Relaxed structures from a DFT study of interstitial H in amorphous In-Zn oxide (In:Zn = 1:1)

They can include metastable forms and reference structures, such as a clean host or a free molecule. Learned potentials proposed many of the starting structures, and made any amorphous part.

A periodic cell (HIn36O90Zn36, charge -1), relaxed in r2SCAN:
163
Lattice="12.7732 0 0 0 12.7732 0 0 0 12.7732" pbc="T T T"
O 10.935 9.479 0.079
O 2.023 0.329 0.319
O 8.921 5.216 0.326
O 5.16 8.788 0.282
Zn 1.866 9.467 0.341
Zn 9.823 6.933 0.377
Zn 3.538 11.897 0.37
O 7.222 0.904 0.451
O 4.214 3.033 0.494
Zn 6.663 11.824 0.516
O 0.927 7.825 0.584
In 0.183 12.057 0.667
O 11.906 4.144 0.959
Zn 0.049 2.479 1.1
O 6.153 5.682 1.132
O 3.147 5.827 1.078
O 8.266 8.011 1.088
In 9.255 9.922 1.144
Zn 9.113 1.053 1.24
Zn 5.753 1.919 1.169
Zn 12.08 8.662 1.466
O 3.12 10.362 1.5
O 4.488 0.446 1.746
O 9.276 11.994 1.722
O 12.226 0.796 1.834
O 0.394 10.322 1.76
O 9.232 2.909 1.879
O 1.71 3.279 1.87
Zn 7.734 4.385 1.893
Zn 4.751 4.554 1.853
O 11.028 7.067 1.904
In 2.679 1.425 2.117
Zn 1.985 7.004 2.066
Zn 6.971 7.053 2.296
In 4.926 9.578 2.251
Zn 11.98 5.375 2.402
O 6.477 11.135 2.44
O 6.223 3.163 2.623
O 0.853 5.89 3.231
O 5.463 7.868 3.215
O 9.416 9.517 3.33
In 1.93 10.502 3.337
Zn 5.064 12.29 3.335
O 8.128 5.902 3.428
O 2.22 8.338 3.511
In 8.425 11.432 3.496
O 1.801 12.765 3.53
O 4.117 4.858 3.698
In 9.944 7.091 3.723
In 10.09 3.114 3.764
In 2.073 4.28 3.844
In 12.44 0.186 3.934
O 4.014 10.708 3.891
O 3.057 2.315 4.059
O 10.866 5.013 4.073
In 5.062 2.853 4.317
O 11.71 8.175 4.316
O 11.765 2.09 4.421
O 10.54 12.097 4.365
In 4.181 6.929 4.556
O 0.233 10.921 4.675
In 11.024 10.063 4.755
O 4.997 0.646 4.884
O 8.762 2.089 4.95
In 0.785 7.418 4.904
Zn 7.739 5.851 5.416
O 8.033 11.877 5.41
In 2.703 0.763 5.516
O 2.466 6.254 5.501
Zn 9.574 0.464 5.665
O 1.258 3.78 5.659
Zn 4.226 10.426 5.747
O 5.867 6.367 5.762
O 9.483 6.73 5.793
Zn 6.29 12.533 6.016
Zn 10.9 5.363 6.123
Zn 7.58 2.88 6.198
O 5.518 3.209 6.248
O 4.115 8.507 6.185
In 12.491 2.649 6.332
O 0.638 0.778 6.391
O 5.953 10.642 6.537
Zn 0.843 10.909 6.547
O 2.737 11.55 6.483
O 12.563 6.29 6.645
O 0.934 8.868 6.603
O 9.997 9.824 6.629
Zn 7.984 10.312 6.754
Zn 5.85 8.013 6.903
O 7.7 4.631 6.987
O 10.867 3.664 7.093
In 1.605 5.216 7.14
O 7.025 1.2 7.158
Zn 9.511 7.961 7.274
O 3.344 1.502 7.412
In 5.42 5.008 7.355
O 10.142 0.218 7.491
O 7.606 8.384 7.601
In 2.799 8.729 7.77
Zn 10.648 11.128 7.971
O 3.399 4.666 8.139
In 12.655 7.844 8.141
In 5.302 1.835 8.173
O 12.575 11.309 8.154
Zn 0.18 0.478 8.332
Zn 3.12 12.283 8.301
O 0.817 3.507 8.4
In 8.371 0.494 8.535
Zn 5.73 10.657 8.501
O 7.752 11.263 8.469
Zn 2.641 2.836 8.638
O 5.263 6.836 8.573
O 1.845 6.962 8.553
H 1.589 9.785 8.746
O 4.98 12.516 8.717
Zn 10.494 2.921 8.826
O 10.7 7.503 8.764
Zn 7.797 4.147 8.912
O 5.839 3.733 9.032
O 3.898 10.027 8.951
O 8.7 2.47 9.358
O 11.806 1.555 9.559
In 7.114 7.562 9.558
O 1.714 12.746 9.587
In 3.486 6.148 9.709
O 8.299 5.731 9.874
O 10.357 10.797 9.918
Zn 10.198 5.995 10.057
In 0.881 10.801 10.095
O 0.033 8.688 10.237
O 6.252 9.552 10.154
O 6.14 1.465 10.339
O 3.381 2.219 10.34
In 0.094 3.534 10.354
In 8.191 10.598 10.409
O 10.879 4.159 10.509
Zn 5.144 12.691 10.598
O 8.683 12.734 10.595
O 8.692 8.532 10.715
In 10.777 0.139 10.783
In 10.748 8.881 10.789
In 4.278 9.594 11.047
In 5.101 3.224 11.093
O 1.267 5.21 11.091
Zn 2.031 1.081 11.208
O 3.3 7.685 11.159
In 7.941 1.796 11.375
O 4.056 5.004 11.353
O 6.391 6.946 11.44
In 0.502 7.043 11.495
O 12.431 11.922 11.489
O 11.112 6.868 11.598
O 2.353 10.496 11.595
Zn 7.445 5.401 11.826
O 0.955 2.594 11.991
O 6.992 3.542 11.994
O 5.044 11.532 12.02
O 9.998 1.667 12.231
Zn 7.079 8.59 12.352
O 7.794 10.479 12.495
In 10.248 3.723 12.643
In 4.642 6.728 12.621
In 2.421 4.147 12.668

A periodic cell (HIn36O90Zn36, charge -1), relaxed in HSE06:
163
Lattice="12.7732 0 0 0 12.7732 0 0 0 12.7732" pbc="T T T"
O 10.907 9.46 0.083
O 2.028 0.332 0.315
O 8.932 5.211 0.329
O 5.157 8.783 0.3
Zn 1.869 9.463 0.342
O 7.192 0.916 0.43
O 4.248 3.071 0.439
Zn 9.805 6.945 0.406
Zn 3.539 11.894 0.389
Zn 6.663 11.822 0.516
O 0.921 7.824 0.578
In 0.206 12.058 0.641
O 11.879 4.113 0.98
Zn 0.078 2.483 1.072
O 6.161 5.686 1.142
O 3.163 5.837 1.06
O 8.253 8.037 1.091
In 9.244 9.937 1.138
Zn 9.064 1.068 1.23
Zn 5.723 1.923 1.17
Zn 12.075 8.666 1.454
O 3.114 10.357 1.508
O 0.389 10.339 1.742
O 9.22 12.003 1.724
O 4.452 0.467 1.764
O 12.271 0.786 1.816
O 9.214 2.91 1.907
O 1.743 3.261 1.863
Zn 7.727 4.391 1.902
Zn 4.752 4.563 1.853
O 11.027 7.064 1.924
Zn 1.974 6.989 2.06
In 2.634 1.39 2.155
Zn 6.965 7.066 2.303
In 4.91 9.565 2.257
Zn 11.976 5.365 2.407
O 6.449 11.124 2.439
O 6.193 3.157 2.634
O 0.857 5.871 3.229
O 5.43 7.86 3.224
O 9.417 9.54 3.314
In 1.908 10.491 3.332
Zn 5.028 12.274 3.333
O 8.135 5.929 3.438
O 2.151 8.351 3.493
In 8.402 11.414 3.491
O 1.782 12.748 3.549
O 4.094 4.844 3.701
In 9.965 7.055 3.745
In 10.103 3.091 3.766
In 2.067 4.269 3.84
In 12.422 0.164 3.898
O 3.988 10.688 3.89
O 3.03 2.298 4.082
O 10.864 4.987 4.08
In 5.031 2.835 4.314
O 11.692 8.168 4.347
O 10.539 12.089 4.348
O 11.78 2.067 4.407
In 4.195 6.901 4.578
In 11.008 10.06 4.748
O 0.214 10.915 4.672
O 4.983 0.635 4.879
In 0.781 7.425 4.905
O 8.788 2.094 4.964
Zn 7.75 5.854 5.431
O 8.023 11.872 5.39
In 2.701 0.756 5.543
O 2.462 6.278 5.494
Zn 9.571 0.444 5.655
O 1.249 3.81 5.655
Zn 4.226 10.414 5.744
O 5.869 6.354 5.768
O 9.5 6.716 5.807
Zn 6.288 12.537 6.015
Zn 10.926 5.359 6.14
Zn 7.573 2.863 6.195
O 5.531 3.204 6.218
O 4.117 8.498 6.2
In 12.507 2.649 6.302
O 0.663 0.81 6.429
O 5.946 10.651 6.539
Zn 0.837 10.901 6.546
O 2.733 11.551 6.487
O 0.934 8.863 6.613
O 9.997 9.835 6.62
O 12.586 6.297 6.656
Zn 7.977 10.318 6.763
Zn 5.852 7.991 6.917
O 7.698 4.617 6.984
O 10.913 3.651 7.099
In 1.621 5.23 7.136
O 7.018 1.192 7.172
In 5.441 4.983 7.343
Zn 9.521 7.974 7.272
O 3.367 1.51 7.416
O 10.127 0.213 7.487
O 7.611 8.386 7.606
In 2.793 8.74 7.766
Zn 10.652 11.133 7.975
O 3.42 4.694 8.114
In 5.308 1.818 8.19
In 12.679 7.837 8.155
O 12.58 11.314 8.16
Zn 3.126 12.271 8.308
Zn 0.199 0.478 8.353
O 0.848 3.542 8.431
In 8.376 0.497 8.533
Zn 5.726 10.666 8.503
O 7.753 11.274 8.476
Zn 2.666 2.862 8.631
O 5.311 6.812 8.57
O 1.873 6.97 8.55
O 4.977 12.515 8.738
Zn 10.517 2.902 8.829
O 10.726 7.501 8.753
H 1.556 9.765 8.751
Zn 7.798 4.144 8.912
O 3.887 10.024 8.947
O 5.838 3.716 9.013
O 8.712 2.467 9.345
O 11.813 1.547 9.577
In 7.125 7.571 9.563
O 1.725 12.73 9.604
In 3.535 6.178 9.681
O 8.302 5.738 9.861
O 10.352 10.797 9.923
Zn 10.198 5.999 10.048
In 0.884 10.798 10.099
O 6.251 9.559 10.157
O 6.147 1.472 10.336
O 3.415 2.213 10.324
O 0.023 8.668 10.254
In 0.109 3.564 10.36
In 8.195 10.603 10.4
O 10.898 4.163 10.517
Zn 5.135 12.716 10.615
O 8.698 12.743 10.586
O 8.696 8.55 10.69
In 10.776 0.144 10.784
In 10.742 8.89 10.787
In 4.281 9.607 11.036
In 5.112 3.244 11.08
O 3.379 7.695 11.131
Zn 2.051 1.1 11.199
O 1.231 5.224 11.153
O 4.051 5.016 11.316
In 7.938 1.798 11.358
O 6.412 6.954 11.444
In 0.432 7.029 11.523
O 12.411 11.907 11.488
O 11.075 6.879 11.605
O 2.347 10.479 11.589
Zn 7.473 5.409 11.812
O 7.012 3.554 11.938
O 0.984 2.614 11.974
O 5.031 11.537 12.022
O 9.976 1.682 12.231
Zn 7.066 8.611 12.352
O 7.803 10.493 12.479
In 10.242 3.722 12.642
In 4.659 6.728 12.603
In 2.451 4.158 12.656

A periodic cell (HIn36O90Zn36, charge -1), relaxed in r2SCAN:
163
Lattice="12.7732 0 0 0 12.7732 0 0 0 12.7732" pbc="T T T"
O 9.221 5.095 0.035
O 11.082 9.709 0.068
O 4.35 3.136 0.225
O 5.245 8.806 0.222
O 7.038 0.913 0.303
Zn 9.967 6.837 0.332
Zn 3.37 11.944 0.343
O 1.839 0.392 0.376
Zn 1.878 9.453 0.47
Zn 6.661 11.797 0.513
O 0.979 7.811 0.586
In 0.027 11.926 0.748
O 8.403 7.968 0.961
Zn 5.553 1.852 1.109
O 6.273 5.623 1.07
O 3.329 5.844 1.108
In 9.305 9.916 1.077
Zn 8.887 1.062 1.181
Zn 12.758 2.375 1.227
Zn 7.607 4.128 1.222
Zn 12.11 8.63 1.422
O 3.164 10.368 1.56
O 9.192 12.005 1.615
O 11.461 3.745 1.66
O 4.338 0.434 1.76
O 1.737 3.199 1.778
O 8.854 2.827 1.876
Zn 4.812 4.665 1.946
O 11.098 7.045 1.892
O 0.42 10.254 1.885
O 12.323 0.664 2.03
Zn 2.031 6.96 2.025
In 2.493 1.27 2.231
Zn 7.092 7 2.22
In 4.979 9.584 2.239
O 6.467 11.169 2.429
Zn 11.995 5.379 2.484
O 5.946 3.113 2.553
O 5.466 7.777 3.008
O 0.918 5.871 3.247
O 9.468 9.519 3.259
Zn 5.013 12.293 3.327
In 1.98 10.433 3.417
In 8.479 11.425 3.443
In 10.109 3.172 3.497
O 8.188 6.152 3.518
O 2.294 8.232 3.573
O 1.844 12.666 3.7
In 2.006 4.159 3.761
O 3.997 4.88 3.767
In 9.996 7.128 3.751
O 4.059 10.687 3.927
In 12.492 0.135 4.105
O 2.975 2.279 4.111
O 10.854 5.039 4.139
In 5.003 2.815 4.33
O 11.768 8.173 4.295
O 10.57 12.026 4.269
In 4.192 6.939 4.433
O 11.587 1.988 4.488
In 11.071 10.048 4.745
O 8.774 2.144 4.807
O 0.296 10.838 4.796
O 4.965 0.648 4.904
In 0.77 7.344 4.93
O 8.068 11.904 5.342
Zn 7.794 5.915 5.403
Zn 9.675 0.572 5.47
In 2.713 0.774 5.626
O 1.113 3.835 5.576
O 5.855 6.32 5.67
O 2.539 6.436 5.829
Zn 4.247 10.521 5.809
O 9.548 6.785 5.868
O 4.359 8.577 5.911
Zn 6.371 12.613 5.958
Zn 7.638 2.894 6.088
Zn 10.871 5.354 6.141
In 12.379 2.639 6.318
O 5.507 3.169 6.252
O 0.636 0.8 6.367
O 10.096 9.872 6.627
Zn 1.001 10.786 6.621
O 5.974 10.769 6.566
O 2.805 11.62 6.587
O 12.588 6.296 6.663
Zn 6.013 7.993 6.736
O 1.036 8.79 6.725
Zn 8.086 10.386 6.695
O 7.687 4.633 6.887
O 10.806 3.69 7.122
O 7.119 1.229 7.16
In 1.476 5.063 7.214
O 10.276 0.143 7.259
In 5.407 5.007 7.291
In 2.957 7.963 7.284
Zn 9.612 8.039 7.293
O 7.677 8.494 7.52
O 3.381 1.577 7.582
Zn 10.811 11.136 7.974
In 5.408 1.869 8.165
O 3.355 4.712 8.154
O 0 11.209 8.233
Zn 0.148 0.464 8.307
In 12.768 7.76 8.275
In 8.626 0.549 8.409
O 0.722 3.388 8.353
O 7.881 11.324 8.408
Zn 3.122 12.4 8.419
O 5.427 6.838 8.467
Zn 5.893 10.819 8.468
Zn 2.589 2.846 8.794
Zn 7.914 4.221 8.767
O 10.772 7.678 8.812
H 3.103 9.655 8.767
O 5.024 12.529 8.813
Zn 10.604 2.997 8.907
O 5.908 3.815 8.999
O 8.707 2.526 9.325
O 3.116 10.44 9.339
O 11.611 1.389 9.397
O 1.107 6.259 9.379
In 7.158 7.65 9.459
O 1.671 0.149 9.644
In 3.466 6.426 9.55
O 8.44 5.838 9.688
O 10.409 10.921 9.939
Zn 10.348 6.099 10.022
O 6.048 9.627 9.979
O 0.211 8.903 10.199
In 1.015 10.907 10.163
O 5.825 1.667 10.415
In 0.339 3.839 10.408
O 11.033 4.284 10.393
In 8.227 10.684 10.362
O 8.591 0.03 10.505
O 8.703 8.649 10.618
Zn 5.174 12.731 10.699
O 2.3 2.851 10.755
In 10.85 9.004 10.76
In 10.746 0.226 10.876
In 5.197 3.56 11.06
O 3.99 5.215 11.185
O 3.244 7.789 11.203
In 4.237 9.689 11.183
Zn 1.287 1.147 11.343
In 7.849 1.849 11.271
O 6.501 6.941 11.361
In 0.716 7.099 11.391
O 11.235 7.056 11.547
O 12.511 12.13 11.522
Zn 7.779 5.491 11.556
O 2.3 10.617 11.819
O 7.11 3.684 11.943
O 12.577 2.432 12.03
O 0.856 5.12 12.007
O 4.987 11.559 12.083
O 9.816 1.663 12.214
Zn 7.175 8.566 12.298
O 7.791 10.479 12.435
In 10.65 3.585 12.47
In 4.738 6.752 12.561
In 2.549 4.15 12.671

A periodic cell (HIn36O90Zn36, charge -1), relaxed in HSE06:
163
Lattice="12.7732 0 0 0 12.7732 0 0 0 12.7732" pbc="T T T"
O 9.247 5.09 0.016
O 11.036 9.65 0.058
O 4.358 3.119 0.175
O 5.25 8.803 0.239
O 7.032 0.924 0.292
O 1.863 0.411 0.36
Zn 9.96 6.847 0.35
Zn 3.382 11.938 0.355
Zn 1.883 9.451 0.46
Zn 6.673 11.801 0.523
O 0.986 7.808 0.57
In 0.094 11.957 0.731
O 8.397 7.985 0.966
Zn 5.541 1.859 1.112
O 6.295 5.622 1.084
O 3.357 5.847 1.102
In 9.297 9.926 1.076
Zn 8.877 1.081 1.173
Zn 0 2.397 1.205
Zn 7.656 4.151 1.188
Zn 12.111 8.629 1.391
O 11.452 3.742 1.626
O 3.162 10.361 1.563
O 9.137 12.009 1.624
O 4.321 0.441 1.771
O 1.761 3.194 1.778
O 8.827 2.826 1.926
O 11.098 7.047 1.908
O 0.421 10.271 1.85
O 12.351 0.669 2.005
Zn 4.838 4.69 1.982
Zn 2.026 6.943 2.018
In 2.486 1.268 2.241
Zn 7.088 7.02 2.233
In 4.964 9.575 2.245
O 6.443 11.153 2.434
Zn 11.984 5.366 2.476
O 5.885 3.095 2.579
O 5.439 7.777 3.022
O 0.912 5.858 3.24
O 9.469 9.545 3.249
Zn 4.981 12.279 3.329
In 1.96 10.427 3.403
In 8.452 11.407 3.439
In 10.116 3.153 3.504
O 8.188 6.207 3.546
O 2.249 8.241 3.562
O 1.826 12.663 3.691
In 2.007 4.159 3.755
O 3.979 4.889 3.781
In 10.013 7.104 3.772
O 4.029 10.671 3.927
In 12.476 0.129 4.065
O 2.95 2.269 4.129
O 10.844 5.021 4.132
In 4.966 2.793 4.347
O 11.747 8.172 4.333
O 10.567 12.031 4.263
O 11.642 2.004 4.438
In 4.196 6.934 4.455
In 11.055 10.055 4.739
O 8.813 2.146 4.84
O 0.279 10.839 4.782
O 4.946 0.633 4.909
In 0.762 7.347 4.921
O 8.045 11.887 5.325
Zn 7.796 5.929 5.424
Zn 9.642 0.529 5.479
In 2.694 0.763 5.632
O 1.115 3.848 5.564
O 5.845 6.317 5.689
O 2.525 6.445 5.801
Zn 4.239 10.511 5.807
O 9.565 6.768 5.886
O 4.34 8.569 5.933
Zn 6.358 12.605 5.969
Zn 7.63 2.88 6.091
Zn 10.893 5.346 6.145
O 5.51 3.165 6.243
In 12.394 2.639 6.277
O 0.64 0.819 6.382
O 10.087 9.882 6.617
Zn 0.989 10.775 6.614
O 5.957 10.769 6.584
O 2.791 11.621 6.583
O 12.611 6.296 6.67
O 1.03 8.78 6.738
Zn 8.071 10.389 6.717
Zn 5.991 7.98 6.772
O 7.677 4.622 6.884
O 10.846 3.673 7.112
O 7.109 1.218 7.174
In 1.484 5.062 7.193
O 10.239 0.127 7.269
In 5.409 4.998 7.292
In 2.934 7.935 7.278
Zn 9.614 8.049 7.288
O 7.673 8.491 7.529
O 3.388 1.579 7.581
Zn 10.81 11.136 7.981
O 3.353 4.741 8.136
In 5.404 1.861 8.165
O 0.002 11.205 8.238
Zn 0.156 0.456 8.315
In 0.009 7.745 8.29
In 8.618 0.553 8.424
O 0.735 3.418 8.358
O 7.867 11.337 8.429
Zn 3.114 12.393 8.418
O 5.448 6.823 8.481
Zn 5.886 10.836 8.489
Zn 2.597 2.872 8.772
Zn 7.906 4.217 8.764
O 10.791 7.678 8.804
H 3.084 9.625 8.802
O 5.004 12.538 8.835
Zn 10.632 2.983 8.901
O 5.891 3.799 8.986
O 8.72 2.528 9.321
O 3.109 10.423 9.342
O 11.598 1.358 9.393
O 1.085 6.259 9.424
In 7.159 7.655 9.468
In 3.475 6.446 9.553
O 1.669 0.134 9.659
O 8.442 5.839 9.678
O 10.401 10.909 9.942
Zn 10.351 6.098 10.007
O 6.048 9.627 9.99
O 0.203 8.903 10.21
In 1.012 10.902 10.171
O 5.853 1.676 10.407
In 0.378 3.884 10.402
O 11.067 4.288 10.377
In 8.242 10.686 10.363
O 8.612 0.037 10.509
O 8.703 8.655 10.602
O 2.318 2.877 10.738
Zn 5.18 12.756 10.716
In 10.843 8.997 10.753
In 10.751 0.225 10.88
In 5.216 3.565 11.051
O 4.017 5.222 11.171
O 3.307 7.8 11.199
In 4.252 9.696 11.19
Zn 1.324 1.185 11.326
In 7.861 1.852 11.267
O 6.519 6.948 11.37
In 0.667 7.083 11.401
Zn 7.796 5.495 11.541
O 11.224 7.049 11.542
O 12.479 12.089 11.532
O 2.305 10.619 11.815
O 7.126 3.689 11.92
O 12.597 2.449 12.003
O 0.888 5.119 12.024
O 4.991 11.563 12.084
O 9.822 1.681 12.21
Zn 7.175 8.581 12.3
In 10.682 3.591 12.43
O 7.802 10.49 12.424
In 4.755 6.755 12.551
In 2.587 4.163 12.665

A periodic cell (In36O90Zn36), relaxed in r2SCAN:
162
Lattice="12.7732 0 0 0 12.7732 0 0 0 12.7732" pbc="T T T"
O 4.152 2.717 0.025
O 9.167 5.086 0.075
O 11.066 9.742 0.111
O 5.166 8.758 0.221
Zn 3.384 11.895 0.318
O 1.811 0.28 0.399
O 7.03 0.888 0.351
Zn 9.921 6.815 0.398
Zn 1.851 9.464 0.488
Zn 6.592 11.781 0.524
O 0.979 7.783 0.623
In 12.704 11.887 0.728
O 8.355 7.974 1.011
Zn 5.507 1.836 1.107
O 3.261 5.741 1.144
In 9.268 9.912 1.117
Zn 8.889 1.044 1.236
O 6.239 5.637 1.151
Zn 7.532 4.086 1.289
Zn 12.691 2.364 1.353
Zn 12.091 8.617 1.446
O 3.137 10.367 1.563
O 11.43 3.793 1.726
O 9.198 11.99 1.668
O 4.347 0.369 1.768
O 1.709 3.199 1.751
O 8.812 2.81 1.944
O 11.056 7.069 1.947
O 0.414 10.235 1.867
O 12.198 0.621 2.003
Zn 2.033 6.953 2.081
In 2.521 1.269 2.171
Zn 4.796 4.881 2.192
In 4.939 9.551 2.233
Zn 7.05 7.037 2.295
O 6.453 11.121 2.444
O 5.805 3.174 2.511
Zn 11.958 5.416 2.586
O 5.363 7.748 3.075
O 0.9 5.899 3.308
O 9.446 9.53 3.313
Zn 5.005 12.255 3.34
In 1.956 10.471 3.414
In 10.1 3.185 3.544
In 8.448 11.433 3.482
O 8.137 6.201 3.595
O 2.283 8.255 3.61
In 1.988 4.162 3.739
O 1.805 12.703 3.669
In 9.957 7.163 3.817
O 3.944 4.964 3.933
O 4.038 10.652 3.934
In 12.446 0.172 4.078
O 2.966 2.286 4.063
O 10.796 5.071 4.193
In 4.98 2.802 4.345
O 11.713 2.102 4.428
O 11.742 8.193 4.369
O 10.537 12.072 4.359
In 4.094 7.064 4.616
In 11.032 10.073 4.786
O 0.25 10.877 4.755
O 4.951 0.646 4.894
O 8.809 2.16 4.895
In 0.771 7.406 4.996
O 8.057 11.927 5.383
Zn 7.738 5.97 5.474
Zn 9.627 0.558 5.588
In 2.664 0.802 5.595
O 1.198 3.898 5.606
O 5.809 6.407 5.772
Zn 4.252 10.568 5.809
O 9.497 6.805 5.929
O 2.521 6.653 6.009
Zn 6.346 12.623 5.96
Zn 7.629 2.928 6.128
Zn 10.821 5.371 6.185
O 4.251 8.668 6.185
In 12.429 2.728 6.312
O 5.501 3.182 6.253
O 0.607 0.838 6.398
O 2.753 11.633 6.509
O 5.989 10.77 6.569
Zn 0.915 10.89 6.58
O 12.519 6.318 6.687
O 10.034 9.867 6.675
Zn 8.051 10.4 6.739
O 0.948 8.903 6.761
Zn 5.927 8.051 6.858
O 7.623 4.665 6.95
O 10.775 3.671 7.106
O 7.081 1.234 7.169
In 1.54 5.196 7.208
In 5.358 5.015 7.312
O 10.233 0.173 7.398
Zn 9.518 8.034 7.365
O 3.352 1.542 7.548
In 2.82 8.39 7.628
O 7.605 8.472 7.627
Zn 10.738 11.129 8.03
In 5.352 1.845 8.144
O 3.364 4.62 8.196
In 12.601 7.847 8.183
O 12.698 11.215 8.219
Zn 0.141 0.453 8.323
O 0.707 3.528 8.311
Zn 3.103 12.262 8.348
In 8.519 0.541 8.474
O 5.17 6.899 8.542
Zn 5.849 10.756 8.48
O 7.826 11.306 8.479
Zn 2.515 2.8 8.73
Zn 7.849 4.198 8.826
O 1.709 6.88 8.779
O 4.946 12.448 8.806
Zn 10.533 3.002 8.878
O 10.687 7.639 8.877
O 5.85 3.789 9.03
O 3 9.95 9.059
O 8.686 2.517 9.365
O 11.754 1.524 9.493
In 7.079 7.627 9.533
O 1.71 0.001 9.591
O 8.366 5.821 9.744
In 3.515 6.136 9.706
O 5.999 9.564 9.988
In 1.083 10.765 10.032
O 10.405 10.875 9.988
Zn 10.286 6.067 10.118
O 0.144 8.825 10.19
O 5.96 1.543 10.328
In 0.207 3.536 10.375
O 10.971 4.252 10.425
In 8.238 10.668 10.417
O 8.659 0.014 10.547
O 2.201 2.661 10.685
O 8.659 8.621 10.687
Zn 5.17 12.674 10.687
In 10.81 8.96 10.834
In 10.789 0.24 10.87
In 4.138 9.574 11.034
In 5.201 3.352 11.082
O 3.176 7.627 11.222
In 7.89 1.811 11.342
O 4.102 5.054 11.345
Zn 1.365 0.966 11.351
O 1.174 5.173 11.39
O 6.446 6.907 11.412
In 0.816 7.179 11.398
O 12.57 12.147 11.477
Zn 7.704 5.443 11.611
O 11.244 7.02 11.616
O 2.311 10.497 11.727
O 7.066 3.621 12.022
O 4.959 11.481 12.045
O 12.564 2.516 12.179
O 9.841 1.642 12.268
Zn 7.113 8.561 12.344
In 10.615 3.59 12.539
O 7.755 10.471 12.47
In 2.523 4.043 12.604
In 4.708 6.699 12.642
